Relaxed structures from a DFT study of Al on Si's site next to Ge on Si's site in SiO2 (P3221)

They can include metastable forms, forms that only their symmetry keeps from distorting, and reference structures, such as a clean host or a free molecule. Many lattices were held, and may come from another functional. Learned potentials proposed many of the starting structures, and made any amorphous part.

A supercell with the defect (1 Al, 1 Ge, 96 O and 46 Si atoms, net moment 1 μB), relaxed in HSE06:
144
Lattice="-12.2981 4.2602 0 -2.4596 -12.7805 0 7.3788 4.2602 10.8321" pbc="T T T"
Si -6.059 -10.533 0.003
Si -8.492 -6.276 0.03
Si -11.013 -2.026 0.014
Si -6.09 -1.987 0.004
Si -8.526 2.224 0.044
Al -13.393 -6.015 0.111
O -4.609 -10.287 0.648
O -11.785 -5.971 0.621
O -7.015 -6.009 0.615
O -2.165 -6.011 0.615
O -11.995 2.472 0.62
O -9.561 -1.764 0.658
O -4.633 -1.767 0.651
O -7.066 2.452 0.663
O -2.171 -2.503 1.147
O -2.147 -11.024 1.231
O -4.588 -6.751 1.183
O -12.019 -2.512 1.175
O -7.094 -2.489 1.162
O -9.545 1.704 1.176
O -4.6 1.741 1.164
O -9.406 -6.795 1.253
Si -3.619 -10.794 1.821
Si -10.899 -6.524 1.819
Si -6.051 -6.508 1.809
Si -1.185 -6.52 1.792
Si -8.547 -2.25 1.812
Si -3.623 -2.264 1.806
Si -11.005 1.989 1.801
Si -6.047 1.978 1.82
O -11.489 -7.898 2.436
O -1.718 -7.901 2.434
O -6.582 -7.886 2.45
O -9.045 -3.63 2.469
O -4.136 -3.636 2.473
O 0.76 -3.639 2.455
O -6.569 0.606 2.474
O -1.711 0.612 2.45
O 1.367 -1.122 2.926
O -3.574 -9.67 2.986
O -10.853 -5.449 3.03
O -6.007 -5.389 2.972
O -1.112 -5.404 2.958
O -3.555 -1.151 2.972
O -8.48 -1.119 2.961
O -5.98 3.113 2.96
Si -7.518 -8.517 3.601
Si -2.631 -8.525 3.612
Si -9.953 -4.27 3.638
Si -5.073 -4.257 3.632
Si -0.166 -4.276 3.61
Si -7.54 0.01 3.615
Si -2.626 -0.008 3.618
Si -10 4.285 3.572
O -8.476 -7.393 4.241
O -8.466 1.165 4.245
O 1.357 1.158 4.221
O -3.563 -7.389 4.271
O -10.909 -3.146 4.281
O -6.001 -3.121 4.298
O -1.09 -3.135 4.268
O -3.56 1.126 4.274
O -1.682 -9.133 4.766
O -8.993 -4.865 4.793
O -4.147 -4.893 4.791
O 0.778 -4.904 4.756
O -6.628 -0.62 4.783
O -1.674 -0.626 4.766
O -4.121 3.643 4.761
O -9.102 3.659 4.756
Si -8.535 -6.28 5.405
Si -3.622 -6.272 5.431
Si 1.311 -6.269 5.42
Si -6.084 -1.98 5.436
Si -1.149 -2.001 5.413
Si -8.551 2.295 5.395
Si -3.635 2.257 5.422
Si 1.286 2.256 5.4
O -7.067 -6.094 6.041
O -7.092 2.597 6.009
O -2.165 -6.028 6.069
O -9.532 -1.752 6.059
O 0.3 -1.761 6.066
O -4.621 -1.695 6.055
O -2.192 2.483 6.093
O 2.736 2.487 6.059
O -4.611 -6.771 6.613
O 0.305 -6.754 6.584
O -7.065 -2.462 6.627
O -2.163 -2.487 6.571
O 2.763 -2.477 6.568
O -4.666 1.774 6.563
O 0.275 1.753 6.554
O -7.092 6.02 6.559
Si -6.098 -6.626 7.206
Si -1.149 -6.512 7.226
Si -8.541 -2.226 7.243
Si -3.614 -2.218 7.197
Si 1.313 -2.243 7.227
Si -6.133 2.028 7.174
Si -1.164 1.993 7.235
Si 3.755 2.004 7.212
O -6.74 0.65 7.726
O -4.165 -3.631 7.77
O -4.158 4.764 7.822
O -1.665 -7.888 7.883
O -9.041 -3.621 7.871
O 0.8 -3.623 7.879
O -1.666 0.616 7.904
O 3.25 0.633 7.884
O -6.126 -5.558 8.43
O -1.081 -5.38 8.373
O 3.784 -5.371 8.405
O -3.537 -1.154 8.4
O 1.376 -1.117 8.38
O -6.058 3.082 8.395
O -1.075 3.128 8.381
O 3.838 3.136 8.357
Si 2.321 -8.522 9.017
Ge -5.094 -4.333 9.023
Si -0.133 -4.257 9.033
Si 2.298 0.027 9.038
Si -7.591 0.087 8.982
Si -5.096 4.207 9.02
Si -0.151 4.272 9.031
Si -2.597 -0.02 9.062
O -6.189 -3.051 9.648
O 3.75 -3.026 9.603
O 1.384 -7.395 9.679
O -1.071 -3.13 9.693
O -3.544 1.112 9.695
O 1.351 1.177 9.654
O -6.004 5.375 9.654
O -1.094 5.426 9.658
O -6.589 -0.399 10.117
O 0.793 -4.899 10.186
O -1.666 -0.647 10.217
O 3.207 -0.565 10.233
O -4.158 3.605 10.183
O 5.718 3.616 10.162
O 0.766 3.664 10.211
O -4.11 -4.855 10.323
Si 3.745 -1.967 10.821
Si 6.22 2.234 10.815
